Relaxed point defects in Ca2BeP2 (Ibam)

Each is one defect in a periodic cell, named by the atoms that it adds and removes. Nearby atoms may have rearranged, and its site needn't be the most stable one. Unless it was free, the lattice is the bulk crystal's, which may come from another functional.

P in place of one Ca atom (Be10Ca19P21, charge -2, atomic moments summing to 0.5 μB), loosely relaxed in r2SCAN+rVV10:
50
Lattice="2.9889 -5.8241 8.5954 2.9889 5.8241 8.5954 -8.9667 -5.8241 2.8651" pbc="T T T"
Be 0.016 0.01 1.496
Ca -1.846 -1.626 2.867
Be 0.055 0.009 4.297
P -7.7 -7.087 5.732
P -4.145 -4.472 5.67
Ca -7.11 -4.108 5.749
Ca -1.049 -4.085 5.675
Ca -4.212 -1.481 5.697
P -1.219 -1.187 5.672
P 1.292 1.289 5.711
Ca 2.046 -1.559 5.896
Be -2.872 -5.697 7.038
Be -0.016 0.079 7.053
P -4.098 -6.998 8.345
P -1.647 -4.407 8.452
Ca -1.229 -7.279 8.627
Ca -4.611 -4.206 8.623
Ca 1.185 -4.115 8.626
Ca -1.792 -1.571 8.559
P 1.094 -1.175 8.566
P -1.167 1.324 8.586
Ca 1.775 1.661 8.59
P 1.812 4.592 8.627
P -4.674 -1.224 8.701
Be 0.009 0.034 10.082
Be -3.847 -6.713 10.402
Ca 2.029 -1.597 11.28
P 1.783 -4.547 11.442
P 1.297 1.278 11.442
P -4.711 -10.345 11.51
P -5.351 -8.163 11.473
P -1.874 -7.25 11.453
P -4.375 -4.756 11.469
Ca -1.469 -4.412 11.453
Ca -4.168 -1.783 11.493
P -1.199 -1.291 11.455
Ca -1.78 1.59 11.473
Be -3.854 -6.739 12.53
Be 0.103 0.006 12.856
Ca -4.601 -4.249 14.299
Ca 1.175 -4.086 14.261
Ca -1.751 -1.583 14.284
P 1.347 -1.184 14.259
Ca 4.206 -1.605 14.388
P 4.862 1.342 14.397
P -1.646 -4.431 14.466
P -4.083 -7.063 14.593
Be -2.856 -5.734 15.891
Ca -1.11 -4.01 17.263
Be -2.936 -5.775 18.638

P in place of one Be atom (Be9Ca20P21, charge +3), loosely relaxed in r2SCAN+rVV10:
50
Lattice="2.9889 -5.8241 8.5954 2.9889 5.8241 8.5954 -8.9667 -5.8241 2.8651" pbc="T T T"
P 0.004 0.003 1.431
Ca -4.779 -4.202 2.887
Ca -1.907 -1.709 2.984
Be 0.003 0.014 4.412
P -7.827 -7.035 5.68
P -4.197 -4.571 5.73
Ca -1.182 -4.203 5.718
Ca -4.157 -1.632 5.749
P -1.196 -1.259 5.735
Ca -7.044 -4.116 5.844
Ca 1.856 -1.612 5.802
P 1.212 1.285 5.755
Be -2.984 -5.835 7.16
Be -0.002 0.009 7.185
Ca 1.073 -4.115 8.479
Ca -1.2 -7.46 8.621
P -4.209 -7.11 8.597
P -1.775 -4.572 8.592
Ca -4.789 -4.204 8.602
Ca -1.814 -1.632 8.575
P -4.773 -1.26 8.587
P 1.219 -1.256 8.601
P -1.209 1.276 8.612
Ca 1.84 1.599 8.624
P 1.857 4.615 8.643
Be -2.994 -5.836 10.022
Be -0.011 0.002 10.026
Ca -4.064 -1.708 11.339
P 1.858 -4.6 11.407
Ca -1.192 -4.202 11.435
Ca 1.83 -1.591 11.438
P -4.841 -10.422 11.51
Ca -4.815 -7.412 11.478
P -1.785 -7.101 11.464
P -4.199 -4.563 11.454
P -1.198 -1.277 11.454
P 1.218 1.26 11.463
Be -2.971 -5.822 12.89
Be 0.01 -0.011 12.896
P -4.203 -7.079 14.316
P -1.773 -4.549 14.306
Ca -4.82 -4.223 14.291
Ca -1.783 -1.636 14.297
Ca 4.13 -1.614 14.251
P 1.228 -1.286 14.319
P 4.773 1.286 14.297
Ca 1.151 -4.185 14.403
Be -2.981 -5.815 15.734
Ca -1.144 -4.184 17.109
Be -2.983 -5.81 18.505

P in place of one Be atom (Be9Ca20P21, charge +1), relaxed in r2SCAN+rVV10:
50
Lattice="2.9889 -5.8241 8.5954 2.9889 5.8241 8.5954 -8.9667 -5.8241 2.8651" pbc="T T T"
P 0.003 0.008 1.431
Ca -4.805 -4.187 2.864
Ca -1.845 -1.668 2.905
Be 0.024 -0.013 4.391
P -4.204 -4.554 5.734
Ca -1.177 -4.204 5.711
Ca -4.156 -1.626 5.732
P -1.208 -1.273 5.742
P 1.238 1.255 5.748
P -7.711 -7.107 5.836
Ca -7.081 -4.152 5.799
Ca 1.876 -1.654 5.809
Be -2.985 -5.823 7.159
Be 0.01 -0.002 7.168
Ca 1.109 -4.148 8.518
P 1.738 4.548 8.493
P -4.175 -7.099 8.604
P -1.768 -4.554 8.587
Ca -4.793 -4.203 8.608
Ca -1.817 -1.625 8.592
P -4.761 -1.272 8.582
P 1.22 -1.259 8.606
P -1.207 1.269 8.595
Ca 1.827 1.631 8.599
Be -2.971 -5.831 10.025
Be -0.005 0.01 10.028
P -4.777 -10.348 11.392
Ca -4.126 -1.664 11.422
Ca 1.814 -1.605 11.45
Ca -4.797 -7.427 11.467
P -1.76 -7.084 11.466
P -4.189 -4.552 11.455
P 1.793 -4.528 11.524
Ca -1.163 -4.188 11.457
P -1.219 -1.262 11.451
P 1.207 1.272 11.462
Be -2.977 -5.814 12.888
Be -0.012 -0.009 12.893
Ca 4.11 -1.652 14.244
P -4.203 -7.083 14.31
P -1.776 -4.555 14.321
Ca -4.809 -4.195 14.317
Ca -1.813 -1.629 14.331
P 1.194 -1.276 14.314
P 4.748 1.255 14.305
Ca 1.158 -4.185 14.373
Be -2.992 -5.826 15.75
Ca -1.15 -4.184 17.138
Ca 1.817 -1.628 17.184
Be -3.005 -5.836 18.527

P in place of one Be atom (Be9Ca20P21, charge +2, atomic moments summing to 0.4 μB), loosely relaxed in r2SCAN+rVV10:
50
Lattice="2.9889 -5.8241 8.5954 2.9889 5.8241 8.5954 -8.9667 -5.8241 2.8651" pbc="T T T"
P 0.004 0.008 1.431
Ca -4.797 -4.198 2.864
Ca -1.884 -1.686 2.952
Be 0.011 0 4.398
P -7.775 -7.065 5.744
P -4.2 -4.563 5.729
Ca -1.176 -4.202 5.715
Ca -4.146 -1.615 5.745
P -1.201 -1.271 5.737
Ca -7.07 -4.126 5.83
Ca 1.856 -1.636 5.796
P 1.222 1.268 5.753
Be -2.985 -5.83 7.16
Be 0.001 0.003 7.176
Ca 1.099 -4.124 8.491
P -4.195 -7.103 8.599
P -1.773 -4.563 8.593
Ca -4.795 -4.203 8.605
Ca -1.826 -1.615 8.578
P -4.769 -1.27 8.586
P 1.22 -1.255 8.603
P -1.206 1.277 8.6
Ca 1.83 1.619 8.61
P 1.805 4.585 8.578
Be -2.984 -5.837 10.025
Be -0.009 0.008 10.025
Ca -4.086 -1.684 11.371
Ca 1.821 -1.603 11.443
P -4.807 -10.39 11.458
Ca -4.804 -7.426 11.476
P -1.774 -7.094 11.467
P -4.195 -4.559 11.454
P 1.826 -4.57 11.458
Ca -1.174 -4.198 11.457
P -1.208 -1.271 11.45
P 1.213 1.264 11.463
Be -2.973 -5.815 12.892
Be -0.001 -0.013 12.893
P -4.203 -7.078 14.314
P -1.777 -4.547 14.318
Ca -4.811 -4.204 14.306
Ca -1.798 -1.64 14.31
Ca 4.128 -1.636 14.255
P 1.214 -1.279 14.317
P 4.762 1.268 14.3
Ca 1.147 -4.193 14.383
Be -2.984 -5.821 15.743
Ca -1.139 -4.191 17.13
Ca 1.804 -1.639 17.203
Be -2.99 -5.822 18.519

Ca in place of one P atom (Be10Ca21P19, charge +1), relaxed in r2SCAN+rVV10:
50
Lattice="2.9889 -5.8241 8.5954 2.9889 5.8241 8.5954 -8.9667 -5.8241 2.8651" pbc="T T T"
Be -0.101 -0.036 1.208
Ca -1.757 -1.534 2.846
Ca -4.288 -3.711 2.857
Be 0.024 0.071 4.236
P -7.715 -6.972 5.553
P -4.255 -4.502 5.655
Ca -1.196 -4.161 5.717
Ca 1.811 -1.584 5.749
P -1.202 -1.23 5.675
P 1.162 1.284 5.725
Ca -7.155 -4.081 5.776
Ca -4.152 -1.543 5.777
Be -3.034 -5.778 7.098
Be -0.054 -0.029 7.163
P -4.248 -7.02 8.549
Ca -1.304 -7.444 8.562
P -1.873 -4.514 8.565
Ca -4.856 -4.177 8.56
Ca 1.019 -4.201 8.604
Ca -1.858 -1.636 8.604
P 1.158 -1.297 8.594
P -1.314 1.242 8.647
Ca 1.696 1.55 8.6
P 1.536 4.455 8.598
P -4.728 -1.15 8.81
Be -3.028 -5.778 10.017
Be -0.04 -0.041 10.061
P 1.855 -4.509 11.336
Ca 1.88 -1.596 11.427
Ca -3.454 0.315 11.363
Ca -4.706 -7.594 11.464
P -1.68 -6.864 11.469
P -4.325 -4.759 11.488
Ca -1.19 -4.126 11.467
Ca -4.64 -2.125 11.484
P -1.177 -1.284 11.466
P 1.312 1.27 11.46
Be -2.991 -5.805 12.928
Be -0.008 -0.004 12.856
Ca 1.159 -4.177 14.306
Ca -1.838 -1.609 14.3
P 1.183 -1.235 14.295
P -4.131 -7.05 14.431
P -1.795 -4.516 14.359
Ca -4.77 -4.189 14.392
Ca 4.083 -1.61 14.357
P 4.794 1.3 14.452
Be -2.987 -5.795 15.889
Ca -1.223 -4.06 17.11
Be -3.129 -5.896 18.82

Ca in place of one P atom (Be10Ca21P19, charge +3), relaxed in r2SCAN+rVV10:
50
Lattice="2.9889 -5.8241 8.5954 2.9889 5.8241 8.5954 -8.9667 -5.8241 2.8651" pbc="T T T"
Be -0.071 -0.13 1.462
Ca -1.869 -1.672 2.882
Be 0.023 -0.027 4.238
P -7.733 -7.056 5.674
P -4.196 -4.603 5.736
Ca -1.18 -4.212 5.704
Ca -4.126 -1.666 5.745
Ca 1.823 -1.627 5.663
P -1.179 -1.28 5.683
P 1.222 1.232 5.734
Ca -7.072 -4.211 5.832
Be 0.028 -0.067 7.137
Be -3.014 -5.859 7.168
P -1.929 -4.569 8.581
Ca 0.743 -4.511 8.639
Ca -4.823 -4.202 8.63
Ca -1.816 -1.658 8.59
P 1.244 -1.461 8.573
P -4.765 -1.283 8.601
P -1.142 1.194 8.589
Ca 1.779 1.699 8.591
P 1.752 4.527 8.591
P -4.246 -7.199 8.78
Be -2.949 -5.82 10.042
Be 0.058 -0.07 10.016
Ca -5.514 -9.311 11.078
P 1.856 -4.539 11.32
P -1.175 -1.259 11.449
P -1.829 -7.09 11.495
P -4.077 -4.295 11.494
Ca -1.162 -4.157 11.492
Ca 1.827 -1.656 11.492
Ca -4.083 -1.497 11.45
P 1.264 1.227 11.451
Ca -1.673 1.636 11.463
Ca -4.942 -6.689 11.607
Be 0.024 -0.042 12.908
Be -2.881 -5.779 12.974
P -4.196 -7.056 14.322
P -1.727 -4.567 14.345
Ca 1.235 -4.223 14.275
Ca -4.782 -4.145 14.337
Ca -1.806 -1.66 14.325
Ca 4.091 -1.685 14.293
P 1.197 -1.301 14.363
P 4.881 1.293 14.477
Be -2.969 -5.838 15.788
Ca -0.996 -4.316 16.983
Ca 1.756 -1.712 17.21
Be -3.073 -6.035 18.538

Ca in place of one P atom (Be10Ca21P19, charge +5), relaxed in r2SCAN+rVV10:
50
Lattice="2.9889 -5.8241 8.5954 2.9889 5.8241 8.5954 -8.9667 -5.8241 2.8651" pbc="T T T"
Be -0.146 -0.199 1.625
Ca -1.916 -1.718 2.945
Be 0.039 -0.003 4.217
P -7.692 -7.001 5.657
P -4.192 -4.586 5.741
Ca -1.185 -4.197 5.713
Ca 1.844 -1.598 5.672
P -1.15 -1.264 5.666
P 1.227 1.241 5.736
Ca -4.101 -1.647 5.75
Ca -7.029 -4.153 5.906
Be 0.047 -0.051 7.141
Be -3.016 -5.844 7.156
P -1.974 -4.57 8.598
Ca -4.827 -4.211 8.649
Ca -1.791 -1.645 8.59
P 1.26 -1.493 8.566
P -4.691 -1.213 8.626
P -1.093 1.221 8.583
Ca 1.816 1.697 8.595
P 1.874 4.617 8.571
Ca 0.666 -4.506 8.663
P -4.253 -7.234 8.825
Be 0.076 -0.078 9.997
Be -2.986 -5.838 10.058
Ca -5.641 -9.392 10.991
P 1.874 -4.512 11.299
P -1.211 -1.23 11.44
P -1.855 -7.124 11.506
P -4.104 -4.362 11.511
Ca -1.198 -4.134 11.497
Ca -4.121 -1.619 11.451
Ca 1.814 -1.649 11.482
P 1.288 1.21 11.452
Ca -1.568 1.646 11.455
Ca -4.91 -6.786 11.654
Be 0.023 -0.042 12.92
Be -2.889 -5.785 12.99
P -1.73 -4.561 14.322
Ca 1.242 -4.221 14.261
Ca -4.774 -4.135 14.347
Ca 3.994 -1.715 14.259
Ca -1.807 -1.645 14.304
P -4.172 -7.036 14.375
P 1.171 -1.303 14.37
P 4.863 1.302 14.463
Be -2.954 -5.825 15.8
Ca -0.931 -4.24 16.869
Ca 1.745 -1.693 17.208
Be -3.148 -6.099 18.339

Ca in place of one P atom (Be10Ca21P19, charge -1), loosely relaxed in r2SCAN+rVV10:
50
Lattice="2.9889 -5.8241 8.5954 2.9889 5.8241 8.5954 -8.9667 -5.8241 2.8651" pbc="T T T"
Be 0.033 0.004 1.688
Ca -1.826 -1.637 2.901
Be 0.007 -0.075 4.367
P -4.164 -4.604 5.739
Ca -1.157 -4.24 5.706
Ca 1.816 -1.757 5.747
Ca -4.16 -1.688 5.694
P -1.223 -1.307 5.746
P -7.733 -7.156 5.831
P 1.273 1.184 5.83
Ca -7.055 -4.31 6.009
Be -2.98 -5.865 7.168
Be 0.025 -0.08 7.182
P -4.804 -1.341 8.463
P -1.76 -4.614 8.582
Ca 1.087 -4.368 8.592
Ca -4.743 -4.171 8.633
Ca -1.86 -1.673 8.609
P 1.149 -1.432 8.612
P -1.195 1.211 8.596
Ca 1.718 1.79 8.619
P 1.869 4.648 8.591
P -4.231 -7.137 8.652
Be -2.938 -5.842 9.987
Be 0.038 -0.088 9.993
P -1.879 -7.18 11.438
Ca -5.118 -6.697 11.395
P -4.092 -4.303 11.449
Ca -1.162 -4.181 11.449
P 1.29 1.211 11.442
Ca -1.529 1.604 11.448
P 1.734 -4.58 11.528
Ca 1.802 -1.699 11.472
Ca -4.212 -1.345 11.47
P -1.214 -1.252 11.466
Ca -4.733 -9.461 11.583
Be -2.96 -5.837 12.875
Be 0.031 -0.083 12.941
P -4.269 -7.182 14.167
P 4.707 1.181 14.229
P -1.756 -4.617 14.267
Ca -4.778 -4.156 14.28
Ca 1.205 -4.241 14.328
Ca -1.839 -1.666 14.322
Ca 4.139 -1.68 14.27
P 1.214 -1.328 14.348
Be -3.029 -5.894 15.664
Ca -1.135 -4.282 16.985
Ca 1.836 -1.669 17.187
Be -2.99 -5.851 18.375

Ca in place of one P atom (Be10Ca21P19, charge +2, atomic moments summing to 0.3 μB), relaxed in r2SCAN+rVV10:
50
Lattice="2.9889 -5.8241 8.5954 2.9889 5.8241 8.5954 -8.9667 -5.8241 2.8651" pbc="T T T"
Be -0.017 -0.006 1.243
Ca -1.737 -1.528 2.844
Ca -4.244 -3.727 3.011
Be 0.013 0.065 4.273
P -7.76 -7.013 5.651
P -4.212 -4.495 5.726
Ca -1.187 -4.169 5.74
P -1.223 -1.217 5.707
Ca -7.129 -4.153 5.77
Ca 1.788 -1.579 5.76
Ca -4.149 -1.533 5.785
P 1.147 1.289 5.767
Be -3.027 -5.792 7.148
Be -0.062 -0.015 7.182
Ca -1.266 -7.452 8.599
P -4.269 -7.015 8.586
P -1.842 -4.55 8.595
Ca -4.864 -4.167 8.604
Ca 1.042 -4.222 8.607
Ca -1.819 -1.708 8.554
P 1.138 -1.294 8.622
Ca 1.719 1.554 8.622
P 1.637 4.482 8.6
P -1.377 1.253 8.708
P -4.71 -1.146 8.764
Be -3.031 -5.791 10.034
Be -0.088 -0.034 10.072
Ca -3.364 0.414 10.797
P 1.865 -4.504 11.35
Ca -1.177 -4.135 11.45
Ca 1.863 -1.602 11.45
Ca -4.765 -7.557 11.468
P -1.702 -6.899 11.477
P -4.337 -4.738 11.488
P -1.283 -1.248 11.496
P 1.303 1.243 11.484
Ca -4.501 -2.076 11.563
Be -3.01 -5.812 12.909
Be -0.004 -0.015 12.916
P -1.825 -4.515 14.305
Ca 1.155 -4.168 14.285
Ca -1.884 -1.561 14.307
P 1.169 -1.256 14.325
P -4.148 -7.092 14.397
Ca -4.796 -4.209 14.392
Ca 4.072 -1.628 14.351
P 4.796 1.288 14.423
Be -3.013 -5.826 15.844
Ca -1.302 -3.976 16.923
Be -3.112 -5.902 18.75

Ca in place of one P atom (Be10Ca21P19, charge +4, atomic moments summing to 0.3 μB), relaxed in r2SCAN+rVV10:
50
Lattice="2.9889 -5.8241 8.5954 2.9889 5.8241 8.5954 -8.9667 -5.8241 2.8651" pbc="T T T"
Be -0.123 -0.182 1.598
Ca -1.906 -1.71 2.932
Be 0.032 -0.012 4.232
P -7.713 -7.038 5.68
P -4.195 -4.597 5.743
Ca -1.187 -4.209 5.71
Ca -4.115 -1.664 5.741
Ca 1.839 -1.605 5.674
P -1.163 -1.271 5.681
P 1.228 1.239 5.73
Ca -7.048 -4.179 5.846
Be 0.046 -0.054 7.141
Be -3.015 -5.853 7.162
P -1.954 -4.568 8.588
Ca -4.828 -4.216 8.638
Ca -1.79 -1.656 8.594
P 1.264 -1.469 8.572
P -4.723 -1.259 8.599
P -1.105 1.215 8.583
Ca 1.816 1.696 8.595
P 1.84 4.599 8.578
Ca 0.698 -4.488 8.661
P -4.246 -7.226 8.809
Be 0.065 -0.059 10.012
Be -2.966 -5.826 10.054
Ca -5.592 -9.373 10.995
P 1.859 -4.528 11.318
P -1.191 -1.244 11.443
P -1.814 -7.079 11.502
P -4.099 -4.332 11.504
Ca -1.188 -4.139 11.497
Ca 1.814 -1.643 11.481
Ca -4.104 -1.547 11.45
P 1.269 1.226 11.453
Ca -1.672 1.648 11.46
Ca -4.898 -6.763 11.642
Be 0.016 -0.032 12.907
Be -2.875 -5.773 12.988
Ca 4.02 -1.717 14.247
P -1.724 -4.561 14.343
Ca 1.242 -4.217 14.275
Ca -4.786 -4.145 14.337
Ca -1.802 -1.653 14.318
P -4.18 -7.042 14.356
P 1.181 -1.301 14.365
P 4.867 1.293 14.465
Be -2.96 -5.834 15.787
Ca -0.948 -4.279 16.936
Ca 1.751 -1.696 17.212
Be -3.134 -6.102 18.376

Be in place of one P atom (Be11Ca20P19, charge +1), loosely relaxed in r2SCAN+rVV10:
50
Lattice="2.9889 -5.8241 8.5954 2.9889 5.8241 8.5954 -8.9667 -5.8241 2.8651" pbc="T T T"
Be -0.124 -0.173 1.23
Ca -1.839 -1.652 2.847
Ca -4.745 -4.108 2.854
Be 0.024 0.012 4.219
P -7.754 -7.038 5.613
P -4.194 -4.511 5.718
Ca -1.175 -4.179 5.716
Ca -4.153 -1.59 5.746
Ca 1.829 -1.614 5.733
P -1.199 -1.245 5.666
P 1.208 1.254 5.697
Ca -7.123 -4.152 5.757
Be -3.006 -5.793 7.145
Be -0.008 -0.016 7.136
P -4.219 -7.051 8.583
P -1.818 -4.528 8.581
Ca -4.82 -4.165 8.593
Ca 1.033 -4.227 8.587
Ca -1.839 -1.6 8.588
P 1.203 -1.294 8.585
P -1.222 1.246 8.569
Ca 1.809 1.576 8.585
P 1.59 4.414 8.581
P -4.768 -1.198 8.711
Be -2.984 -5.792 10.02
Be -0.009 -0.004 10.018
P 1.869 -4.551 11.296
Ca 1.845 -1.605 11.434
Be -4.856 -10.438 11.455
Ca -4.762 -7.407 11.462
P -1.748 -7.025 11.471
P -4.204 -4.572 11.472
Ca -1.168 -4.162 11.456
Ca -4.138 -1.736 11.454
P -1.239 -1.227 11.452
P 1.231 1.266 11.455
Be -2.963 -5.794 12.916
Be 0.003 0.015 12.878
Ca -4.794 -4.175 14.323
Ca 1.2 -4.182 14.294
Ca -1.814 -1.592 14.309
Ca 4.122 -1.648 14.319
P 1.204 -1.249 14.301
P -4.169 -7.041 14.376
P -1.761 -4.526 14.351
P 4.857 1.287 14.465
Be -2.972 -5.797 15.828
Ca -1.147 -4.154 17.161
Ca 1.729 -1.662 17.178
Be -3.117 -5.993 18.811

Be in place of one P atom (Be11Ca20P19, charge +3), relaxed in r2SCAN+rVV10:
50
Lattice="2.9889 -5.8241 8.5954 2.9889 5.8241 8.5954 -8.9667 -5.8241 2.8651" pbc="T T T"
Be -0.131 -0.138 1.649
Ca -4.73 -4.155 2.854
Ca -1.899 -1.69 2.933
Be 0.014 0.025 4.273
P -7.732 -7.043 5.697
P -4.211 -4.529 5.718
Ca -1.198 -4.172 5.724
Ca -4.145 -1.611 5.72
P -1.183 -1.234 5.684
P 1.222 1.271 5.738
Ca -7.1 -4.155 5.838
Ca 1.847 -1.589 5.757
Be -3.002 -5.814 7.148
Be 0.005 0.003 7.153
Ca -1.2 -7.442 8.583
P -4.202 -7.09 8.595
P -1.81 -4.546 8.585
Ca -4.803 -4.201 8.599
Ca 1.027 -4.21 8.591
Ca -1.796 -1.615 8.582
P 1.211 -1.283 8.596
P -4.726 -1.213 8.625
P -1.196 1.288 8.583
Ca 1.83 1.622 8.589
P 1.885 4.66 8.578
Be -2.985 -5.825 10.016
Be -0.005 0.007 10.011
Be -4.971 -10.605 11.446
P 1.817 -4.52 11.394
Ca 1.811 -1.589 11.44
P -1.268 -1.218 11.448
Ca -4.811 -7.376 11.454
P -1.786 -7.075 11.457
P -4.209 -4.585 11.463
Ca -1.202 -4.158 11.455
Ca -4.16 -1.776 11.458
P 1.219 1.273 11.451
Be -2.97 -5.813 12.902
Be -0.012 0.015 12.89
Ca 4.055 -1.687 14.248
P -1.768 -4.547 14.317
Ca -4.803 -4.188 14.292
Ca 1.186 -4.173 14.316
Ca -1.807 -1.609 14.31
P 1.196 -1.25 14.311
P -4.182 -7.068 14.35
P 4.806 1.306 14.361
Be -2.974 -5.804 15.776
Ca -1.12 -4.142 17.069
Be -3.118 -5.956 18.374

Be in place of one P atom (Be11Ca20P19, charge -1, atomic moments summing to 0.8 μB), relaxed in r2SCAN+rVV10:
50
Lattice="2.9889 -5.8241 8.5954 2.9889 5.8241 8.5954 -8.9667 -5.8241 2.8651" pbc="T T T"
Be -0.047 -0.061 1.333
Ca -4.81 -4.15 2.861
Ca -1.815 -1.633 2.859
Be 0.017 0.004 4.271
Ca -7.154 -4.208 5.648
P -7.755 -7.104 5.712
P -4.18 -4.544 5.725
Ca -1.16 -4.188 5.728
Ca -4.166 -1.62 5.74
Ca 1.831 -1.639 5.739
P -1.214 -1.263 5.721
P 1.223 1.254 5.71
Be -2.98 -5.805 7.155
Be 0.007 -0.003 7.156
P -4.195 -7.065 8.574
P -1.763 -4.547 8.594
Ca -4.812 -4.188 8.58
Ca 1.195 -4.191 8.595
Ca -1.822 -1.625 8.598
P -4.771 -1.274 8.625
P 1.218 -1.262 8.591
P -1.216 1.249 8.578
Ca 1.83 1.61 8.587
P 1.681 4.473 8.591
Be -2.977 -5.798 10.027
Be 0.002 0.002 10.022
P 1.784 -4.573 11.434
Ca 1.838 -1.643 11.439
Be -4.779 -10.377 11.468
Ca -4.754 -7.461 11.454
P -1.73 -7.032 11.467
P -4.185 -4.538 11.459
Ca -1.147 -4.171 11.466
Ca -4.134 -1.583 11.469
P -1.195 -1.261 11.455
P 1.23 1.263 11.455
Be -2.969 -5.797 12.897
Be 0.009 0.001 12.879
P -4.18 -7.068 14.344
Ca -4.79 -4.185 14.331
Ca 1.173 -4.199 14.323
Ca -1.818 -1.611 14.32
Ca 4.154 -1.645 14.326
P 1.22 -1.266 14.314
P -1.767 -4.541 14.353
P 4.762 1.254 14.36
Be -2.986 -5.815 15.798
Ca 1.786 -1.648 17.19
Ca -1.188 -4.201 17.277
Be -3.039 -5.891 18.724

Be in place of one P atom (Be11Ca20P19, charge +2, atomic moments summing to 0.4 μB), relaxed in r2SCAN+rVV10:
50
Lattice="2.9889 -5.8241 8.5954 2.9889 5.8241 8.5954 -8.9667 -5.8241 2.8651" pbc="T T T"
Be -0.111 -0.149 1.421
Ca -4.705 -4.124 2.857
Ca -1.863 -1.665 2.882
Be 0.015 0.01 4.249
P -7.746 -7.041 5.655
P -4.208 -4.523 5.718
Ca -1.182 -4.18 5.72
Ca -4.15 -1.601 5.729
Ca 1.835 -1.607 5.745
P -1.194 -1.243 5.677
P 1.21 1.259 5.719
Ca -7.113 -4.158 5.821
Be -3.004 -5.811 7.146
Be -0.005 -0.012 7.145
P -4.213 -7.075 8.592
P -1.818 -4.538 8.58
Ca -4.813 -4.186 8.602
Ca 1.023 -4.235 8.586
Ca -1.821 -1.612 8.59
P 1.204 -1.295 8.589
P -1.218 1.26 8.58
Ca 1.816 1.594 8.589
P 1.711 4.51 8.581
P -4.755 -1.211 8.664
Be -2.983 -5.808 10.016
Be -0.008 -0.006 10.015
P 1.858 -4.534 11.334
Ca 1.828 -1.598 11.436
Be -4.861 -10.448 11.462
Ca -4.799 -7.362 11.457
P -1.772 -7.051 11.462
P -4.203 -4.568 11.469
Ca -1.184 -4.159 11.452
Ca -4.169 -1.739 11.454
P -1.269 -1.212 11.451
P 1.226 1.266 11.454
Be -2.966 -5.803 12.91
Be -0.005 0.011 12.886
P -1.768 -4.535 14.331
Ca -4.804 -4.183 14.31
Ca 1.191 -4.18 14.301
Ca 4.096 -1.66 14.293
Ca -1.815 -1.602 14.305
P 1.201 -1.253 14.303
P -4.18 -7.057 14.358
P 4.84 1.29 14.42
Be -2.976 -5.807 15.796
Ca -1.139 -4.154 17.095
Ca 1.765 -1.643 17.177
Be -3.1 -5.966 18.611

Be in place of one P atom (Be11Ca20P19, charge -2, atomic moments summing to 0.3 μB), loosely relaxed in r2SCAN+rVV10:
50
Lattice="2.9889 -5.8241 8.5954 2.9889 5.8241 8.5954 -8.9667 -5.8241 2.8651" pbc="T T T"
Be -0.011 0.004 1.447
Ca -4.85 -4.166 2.854
Ca -1.812 -1.623 2.866
Be 0.013 -0.002 4.299
P -4.177 -4.553 5.719
Ca -7.152 -4.216 5.652
Ca -1.153 -4.195 5.73
Ca -4.169 -1.627 5.73
P -1.214 -1.275 5.742
P 1.227 1.251 5.726
P -7.741 -7.125 5.773
Ca 1.829 -1.668 5.758
Be -2.976 -5.81 7.152
Be 0.008 -0.004 7.169
P -4.187 -7.072 8.567
P -1.746 -4.557 8.592
Ca -4.799 -4.185 8.583
Ca 1.297 -4.21 8.595
Ca -1.827 -1.636 8.605
P -4.76 -1.307 8.565
P 1.22 -1.258 8.601
P -1.217 1.254 8.582
Ca 1.827 1.635 8.587
P 1.732 4.51 8.595
Be -2.974 -5.802 10.024
Be -0.006 0.007 10.023
Ca 1.832 -1.657 11.434
P 1.221 1.267 11.45
Be -4.821 -10.389 11.463
Ca -4.743 -7.485 11.452
P -1.727 -7.039 11.461
P 1.732 -4.574 11.508
P -4.185 -4.529 11.45
Ca -1.149 -4.166 11.461
Ca -4.194 -1.483 11.466
P -1.2 -1.262 11.456
Be -2.973 -5.794 12.886
Be 0.003 0.001 12.874
P -4.186 -7.079 14.33
P -1.773 -4.543 14.344
Ca -4.788 -4.176 14.318
Ca 1.161 -4.206 14.338
Ca -1.829 -1.617 14.314
Ca 4.16 -1.647 14.318
P 1.22 -1.272 14.314
P 4.701 1.234 14.295
Be -2.998 -5.822 15.777
Ca 1.817 -1.635 17.191
Ca -1.191 -4.221 17.272
Be -3.009 -5.836 18.612
